Relaxed structures from a DFT study of Sc(CH3C(O)CHC(CH2)O) adsorbed on Sc/Si-terminated ScSi(010) (axes c < a < b)

They can include metastable forms and reference structures, such as a clean host or a free molecule. Learned potentials proposed many of the starting structures, and made any amorphous part.

A slab (C5H6O2Sc33Si32, net moment 0.8 μB), relaxed in rev-vdW-DF2 with the first 32 atoms held:
78
Lattice="10.8048 0 0 -0.896 10.7675 0 0 0 27.5" pbc="T T F"
Sc 0.619 0.673 6
Sc 6.022 0.673 6
Sc 3.096 3.365 6
Sc 8.499 3.365 6
Sc 0.171 6.057 6
Sc 5.574 6.057 6
Sc 2.648 8.749 6
Sc 8.051 8.749 6
Si 3.321 0.673 6.562
Si 8.723 0.673 6.562
Si 0.395 3.365 6.562
Si 5.798 3.365 6.562
Si 2.873 6.057 6.562
Si 8.275 6.057 6.562
Si -0.053 8.749 6.562
Si 5.35 8.749 6.562
Si 4.559 2.019 8.182
Si 9.961 2.019 8.182
Si 1.634 4.711 8.182
Si 7.036 4.711 8.182
Si 4.111 7.403 8.182
Si 9.514 7.403 8.182
Si 1.186 10.095 8.182
Si 6.588 10.095 8.182
Sc 1.858 2.019 8.744
Sc 7.26 2.019 8.744
Sc 4.335 4.711 8.744
Sc 9.738 4.711 8.744
Sc 1.41 7.403 8.744
Sc 6.812 7.403 8.744
Sc 3.887 10.095 8.744
Sc 9.289 10.095 8.744
Sc 4.58 2.007 10.918
Sc 1.623 4.715 10.915
Sc 4.091 7.404 10.949
Sc 9.485 7.402 10.937
Sc 1.188 10.1 10.941
Sc 6.591 10.086 10.932
Sc 9.977 2.034 10.958
Sc 7.045 4.7 10.963
Si 4.349 4.725 11.422
Si 1.853 2.009 11.485
Si 7.285 2.009 11.517
Si 9.735 4.704 11.53
Si 1.387 7.417 11.504
Si 6.788 7.395 11.524
Si 3.885 10.086 11.525
Si 9.292 10.109 11.497
Si 3.146 3.366 12.914
Si 6.057 0.627 13.128
Si 0.104 6.093 13.11
Si 0.628 0.707 13.162
Si 8.544 3.364 13.205
Si 5.505 5.995 13.187
Si 2.637 8.746 13.166
Si 8.044 8.754 13.162
Sc 8.743 0.665 13.602
Sc 5.351 8.694 13.631
Sc -0.07 8.773 13.582
Sc 5.769 3.293 13.672
Sc 2.74 5.959 13.693
Sc 8.198 6.058 13.658
Sc 3.352 0.733 13.758
Sc 0.658 3.491 13.84
O 4.772 3.386 15.675
C 1.981 4.572 15.719
Sc 4.98 5.388 15.736
O 3.021 5.547 15.753
C 3.651 2.598 15.906
C 3.879 1.192 16.005
C 2.374 3.192 15.977
H 4.874 0.88 16.332
H -0.124 4.416 16.302
H 0.515 6.069 16.272
H 1.603 2.551 16.421
H 3.056 0.624 16.465
C 0.775 5.031 16.52
H 0.954 4.95 17.609

A slab (C5H6O2Sc33Si32, net moment 1.1 μB), relaxed in rev-vdW-DF2 with the first 32 atoms held:
78
Lattice="10.8048 0 0 -0.896 10.7675 0 0 0 27.5" pbc="T T F"
Sc 0.619 0.673 6
Sc 6.022 0.673 6
Sc 3.096 3.365 6
Sc 8.499 3.365 6
Sc 0.171 6.057 6
Sc 5.574 6.057 6
Sc 2.648 8.749 6
Sc 8.051 8.749 6
Si 3.321 0.673 6.562
Si 8.723 0.673 6.562
Si 0.395 3.365 6.562
Si 5.798 3.365 6.562
Si 2.873 6.057 6.562
Si 8.275 6.057 6.562
Si -0.053 8.749 6.562
Si 5.35 8.749 6.562
Si 4.559 2.019 8.182
Si 9.961 2.019 8.182
Si 1.634 4.711 8.182
Si 7.036 4.711 8.182
Si 4.111 7.403 8.182
Si 9.514 7.403 8.182
Si 1.186 10.095 8.182
Si 6.588 10.095 8.182
Sc 1.858 2.019 8.744
Sc 7.26 2.019 8.744
Sc 4.335 4.711 8.744
Sc 9.738 4.711 8.744
Sc 1.41 7.403 8.744
Sc 6.812 7.403 8.744
Sc 3.887 10.095 8.744
Sc 9.289 10.095 8.744
Sc 4.549 2.011 10.923
Sc 9.941 2.017 10.943
Sc 1.641 4.696 10.931
Sc 7.061 4.737 10.922
Sc 4.118 7.404 10.938
Sc 9.537 7.4 10.942
Sc 1.175 10.055 10.937
Sc 6.577 10.121 10.953
Si 1.842 1.993 11.477
Si 7.246 2.049 11.498
Si 4.341 4.715 11.497
Si 9.754 4.707 11.504
Si 1.437 7.373 11.52
Si 6.823 7.427 11.478
Si 3.872 10.088 11.51
Si 9.281 10.097 11.502
Si 5.995 0.708 13.131
Si 3.076 3.33 13.06
Si 5.609 6.099 13.096
Si 0.602 0.661 13.152
Si 8.502 3.376 13.169
Si 0.21 6.036 13.181
Si 2.662 8.695 13.177
Si 8.059 8.752 13.15
Sc 8.674 0.669 13.65
Sc 0.401 3.346 13.584
Sc 5.777 3.421 13.637
Sc 8.299 6.068 13.57
Sc -0.05 8.732 13.576
Sc 5.374 8.803 13.624
Sc 3.3 0.63 13.665
Sc 2.945 5.974 13.716
Sc 5.737 1.106 15.678
O 5.255 3.14 15.723
O 3.712 0.82 15.795
H 4.916 5.753 16.024
C 4.14 3.761 16.211
C 4.041 5.138 16.231
H 1.135 0.352 16.372
C 2.873 1.596 16.532
C 3.063 2.936 16.716
H 3.208 5.588 16.776
C 1.74 0.841 17.155
H 2.298 3.463 17.289
H 1.089 1.497 17.746
H 2.136 0.045 17.808

A slab (C5H6O2Sc33Si32, net moment 1.2 μB), relaxed in rev-vdW-DF2 with the first 32 atoms held:
78
Lattice="10.8048 0 0 -0.896 10.7675 0 0 0 27.5" pbc="T T F"
Sc 0.619 0.673 6
Sc 6.022 0.673 6
Sc 3.096 3.365 6
Sc 8.499 3.365 6
Sc 0.171 6.057 6
Sc 5.574 6.057 6
Sc 2.648 8.749 6
Sc 8.051 8.749 6
Si 3.321 0.673 6.562
Si 8.723 0.673 6.562
Si 0.395 3.365 6.562
Si 5.798 3.365 6.562
Si 2.873 6.057 6.562
Si 8.275 6.057 6.562
Si -0.053 8.749 6.562
Si 5.35 8.749 6.562
Si 4.559 2.019 8.182
Si 9.961 2.019 8.182
Si 1.634 4.711 8.182
Si 7.036 4.711 8.182
Si 4.111 7.403 8.182
Si 9.514 7.403 8.182
Si 1.186 10.095 8.182
Si 6.588 10.095 8.182
Sc 1.858 2.019 8.744
Sc 7.26 2.019 8.744
Sc 4.335 4.711 8.744
Sc 9.738 4.711 8.744
Sc 1.41 7.403 8.744
Sc 6.812 7.403 8.744
Sc 3.887 10.095 8.744
Sc 9.289 10.095 8.744
Sc 4.544 2.025 10.921
Sc 9.961 2.013 10.947
Sc 1.631 4.714 10.94
Sc 7.029 4.719 10.943
Sc 4.124 7.41 10.949
Sc 9.525 7.403 10.931
Sc 1.186 10.1 10.94
Sc 6.59 10.09 10.931
Si 1.851 2.025 11.518
Si 7.257 2.026 11.46
Si 4.329 4.72 11.517
Si 9.736 4.708 11.503
Si 1.423 7.409 11.493
Si 6.82 7.404 11.517
Si 3.886 10.095 11.479
Si 9.297 10.09 11.501
Si 5.999 0.692 13.02
Si 8.468 3.339 13.135
Si 0.183 6.062 13.149
Si 8.085 8.723 13.122
Si 0.616 0.674 13.17
Si 3.071 3.381 13.161
Si 5.58 6.081 13.169
Si 2.667 8.766 13.166
Sc 3.351 0.691 13.603
Sc 8.299 6.012 13.617
Sc 2.869 6.076 13.587
Sc -0.033 8.744 13.582
Sc 8.683 0.646 13.664
Sc 0.336 3.364 13.654
Sc 5.788 3.369 13.673
Sc 5.386 8.823 13.717
O 7.933 0.839 15.748
Sc 8.193 2.887 15.693
O 6.17 3.036 15.821
C 6.833 0.105 16.074
H 6.985 8.999 16.061
C 6.002 9.477 16.057
H 3.581 3.388 16.314
C 5.326 2.128 16.379
C 5.62 0.786 16.458
H 5.18 8.932 16.534
H 4.854 0.149 16.907
C 4.112 2.73 17.02
H 3.418 1.958 17.378
H 4.419 3.35 17.881

A slab (C5H6O2Sc33Si32, net moment 1.3 μB), relaxed in rev-vdW-DF2 with the first 32 atoms held:
78
Lattice="10.8048 0 0 -0.896 10.7675 0 0 0 27.5" pbc="T T F"
Sc 0.619 0.673 6
Sc 6.022 0.673 6
Sc 3.096 3.365 6
Sc 8.499 3.365 6
Sc 0.171 6.057 6
Sc 5.574 6.057 6
Sc 2.648 8.749 6
Sc 8.051 8.749 6
Si 3.321 0.673 6.562
Si 8.723 0.673 6.562
Si 0.395 3.365 6.562
Si 5.798 3.365 6.562
Si 2.873 6.057 6.562
Si 8.275 6.057 6.562
Si -0.053 8.749 6.562
Si 5.35 8.749 6.562
Si 4.559 2.019 8.182
Si 9.961 2.019 8.182
Si 1.634 4.711 8.182
Si 7.036 4.711 8.182
Si 4.111 7.403 8.182
Si 9.514 7.403 8.182
Si 1.186 10.095 8.182
Si 6.588 10.095 8.182
Sc 1.858 2.019 8.744
Sc 7.26 2.019 8.744
Sc 4.335 4.711 8.744
Sc 9.738 4.711 8.744
Sc 1.41 7.403 8.744
Sc 6.812 7.403 8.744
Sc 3.887 10.095 8.744
Sc 9.289 10.095 8.744
Sc 4.553 2.018 10.94
Sc 9.958 2.021 10.94
Sc 1.639 4.711 10.947
Sc 7.036 4.699 10.931
Sc 4.115 7.402 10.931
Sc 9.504 7.409 10.943
Sc 1.178 10.108 10.921
Sc 6.582 10.081 10.949
Si 1.851 2.025 11.518
Si 7.254 2.005 11.493
Si 4.34 4.704 11.501
Si 9.739 4.712 11.503
Si 1.402 7.406 11.461
Si 6.81 7.395 11.517
Si 3.886 10.096 11.479
Si 9.279 10.099 11.517
Si 2.627 8.77 13.021
Si 8.494 3.352 13.149
Si 5.601 6.025 13.122
Si 0.193 6.088 13.134
Si 0.6 0.696 13.162
Si 6.005 0.653 13.166
Si 3.094 3.368 13.17
Si 8.026 8.74 13.17
Sc 3.305 0.642 13.602
Sc 8.702 0.674 13.587
Sc 5.803 3.346 13.582
Sc 8.32 6.036 13.616
Sc 0.39 3.423 13.655
Sc 2.895 6.099 13.664
Sc 5.277 8.707 13.717
Sc -0.059 8.757 13.674
Sc 0.619 6.394 15.693
O 2.638 6.828 15.749
O 0.3 8.398 15.822
H 5.232 7.103 16.059
C 3.275 7.985 16.078
C 4.671 8.04 16.06
H 0.623 0.177 16.322
C 1.13 9.313 16.386
H 5.144 8.905 16.538
C 2.493 9.134 16.468
H 3.062 9.949 16.921
C 0.425 10.469 17.029
H 2.03 0.458 17.392
H -0.169 10.108 17.887

A slab (C5H6O2Sc33Si32, net moment 0.7 μB), relaxed in rev-vdW-DF2 with the first 32 atoms held:
78
Lattice="10.8048 0 0 -0.896 10.7675 0 0 0 27.5" pbc="T T F"
Sc 0.619 0.673 6
Sc 6.022 0.673 6
Sc 3.096 3.365 6
Sc 8.499 3.365 6
Sc 0.171 6.057 6
Sc 5.574 6.057 6
Sc 2.648 8.749 6
Sc 8.051 8.749 6
Si 3.321 0.673 6.562
Si 8.723 0.673 6.562
Si 0.395 3.365 6.562
Si 5.798 3.365 6.562
Si 2.873 6.057 6.562
Si 8.275 6.057 6.562
Si -0.053 8.749 6.562
Si 5.35 8.749 6.562
Si 4.559 2.019 8.182
Si 9.961 2.019 8.182
Si 1.634 4.711 8.182
Si 7.036 4.711 8.182
Si 4.111 7.403 8.182
Si 9.514 7.403 8.182
Si 1.186 10.095 8.182
Si 6.588 10.095 8.182
Sc 1.858 2.019 8.744
Sc 7.26 2.019 8.744
Sc 4.335 4.711 8.744
Sc 9.738 4.711 8.744
Sc 1.41 7.403 8.744
Sc 6.812 7.403 8.744
Sc 3.887 10.095 8.744
Sc 9.289 10.095 8.744
Sc 4.558 2.014 10.931
Sc 9.964 2.023 10.934
Sc 1.62 4.713 10.924
Sc 7.032 4.709 10.95
Sc 4.111 7.405 10.941
Sc 9.511 7.403 10.94
Sc 1.196 10.1 10.946
Sc 6.602 10.092 10.925
Si 1.856 2.019 11.489
Si 7.271 2.014 11.49
Si 4.327 4.712 11.478
Si 9.73 4.714 11.509
Si 1.407 7.411 11.517
Si 6.814 7.404 11.508
Si 3.893 10.092 11.505
Si 9.303 10.1 11.496
Si 3.066 3.378 13.043
Si 6.058 0.642 13.096
Si 5.56 6.019 13.15
Si 0.633 0.686 13.157
Si 8.495 3.367 13.163
Si 0.152 6.067 13.151
Si 2.658 8.776 13.152
Si 8.068 8.757 13.154
Sc 8.738 0.671 13.577
Sc 0.407 3.381 13.608
Sc 8.254 6.067 13.643
Sc 5.378 8.73 13.607
Sc -0.05 8.765 13.595
Sc 5.759 3.286 13.682
Sc 2.868 6.056 13.727
Sc 3.365 0.754 13.774
O 5.17 3.527 15.68
O 3.196 5.824 15.665
Sc 5.229 5.566 15.847
C 3.927 1.473 15.927
H 4.873 0.934 16.11
C 4.04 2.892 16.221
H 3.11 1.012 16.514
C 3.167 3.71 16.889
C 3.378 5.169 16.943
H 2.325 3.253 17.425
H 1.579 5.854 17.943
C 2.682 5.932 18.037
H 2.933 7.004 18.011
H 2.963 5.536 19.023
